Relaxed point defects in K2Sr14Ge3Te9 (R3)

Each is one defect in a periodic cell, named by the atoms that it adds and removes. Nearby atoms may have rearranged, and its site needn't be the most stable one. Unless it was free, the lattice is the bulk crystal's, which may come from another functional.

One Te vacancy (Ge9K6Sr42Te26), relaxed in r2SCAN+rVV10:
83
Lattice="-6.9291 -12.0016 0 0 24.0032 0 6.9291 12.0016 -17.3736" pbc="T T T"
Te 2.656 15.389 -16.614
Te 5.076 26.019 -16.633
Te 6.126 30.612 -16.618
Sr 6.014 16.546 -16.272
Sr 4.414 22.518 -16.289
Sr 3.459 8.941 -16.249
Sr 0.007 24.003 -15.943
Te 1.874 6.002 -15.195
Te 0.815 10.631 -15.191
Te 4.281 19.376 -15.191
Sr 0.955 20.718 -14.751
Sr 2.384 26.454 -14.757
Sr 3.622 12.815 -14.734
K 0.006 15.999 -14.624
Ge -0.854 2.587 -13.785
Ge 2.713 23.448 -13.796
Ge 5.131 9.95 -13.741
Sr -1.192 12.597 -13.462
Sr 4.591 30.735 -13.456
Sr 3.567 16.642 -13.441
K 0.037 8.027 -13.187
Te 0.994 18.476 -12.257
Te 1.672 13.905 -12.229
Sr 0.068 24.006 -12.169
Te 4.29 27.601 -12.247
Sr 0.843 4.562 -12.069
Sr 3.559 20.982 -12.069
Sr 2.632 10.492 -11.937
Te -1.841 5.995 -10.824
Te 2.673 7.402 -10.826
Te -0.791 10.609 -10.824
Sr -2.531 2.419 -10.464
Sr -0.887 20.54 -10.509
Sr 3.473 24.936 -10.472
Sr -0.003 16.005 -10.137
Te 0.794 2.6 -9.419
Te 1.886 22.001 -9.419
Sr 2.38 18.447 -8.96
Sr 0.904 12.739 -8.931
Sr -3.31 16.833 -8.947
K 0.005 8.005 -8.831
Ge -1.827 13.962 -7.97
Ge 2.682 15.429 -7.988
Ge -0.865 18.607 -7.994
Sr -3.376 -3.289 -7.71
Sr -1.209 4.589 -7.681
Sr -2.348 10.737 -7.662
K -0.204 -0.047 -7.576
Te 1.653 5.919 -6.47
Te -2.645 7.597 -6.462
Te 0.971 10.497 -6.447
Sr -0.01 16.014 -6.325
Sr 0.836 20.593 -6.283
Sr 2.505 26.419 -6.288
Sr -3.452 1.006 -6.198
Te -1.878 -1.981 -5.053
Te -4.306 11.381 -5.057
Te -0.815 2.594 -5.048
Sr -3.476 4.944 -4.68
Sr -0.939 12.548 -4.685
Sr -2.553 18.538 -4.71
Sr -0.008 7.999 -4.343
Te -5.089 2.019 -3.582
Te -2.685 15.384 -3.633
Te 0.786 18.629 -3.626
Sr -4.571 -1.555 -3.156
Sr 0.934 4.716 -3.179
Sr -3.318 8.832 -3.171
K -0.01 -0.004 -3.053
Ge -4.251 -4.548 -2.197
Ge -1.814 5.949 -2.19
Ge -0.879 10.597 -2.187
Sr -2.345 2.741 -1.872
Sr -3.395 12.663 -1.881
Sr -1.211 20.602 -1.877
K -0.022 16.021 -1.612
Te -5.957 -9.512 -0.673
Te -2.641 -0.403 -0.665
Te -5.263 9.908 -0.668
Sr -6.088 0.573 -0.475
Sr -4.372 6.444 -0.475
Sr 0.005 7.998 -0.541
Sr -3.402 16.992 -0.485
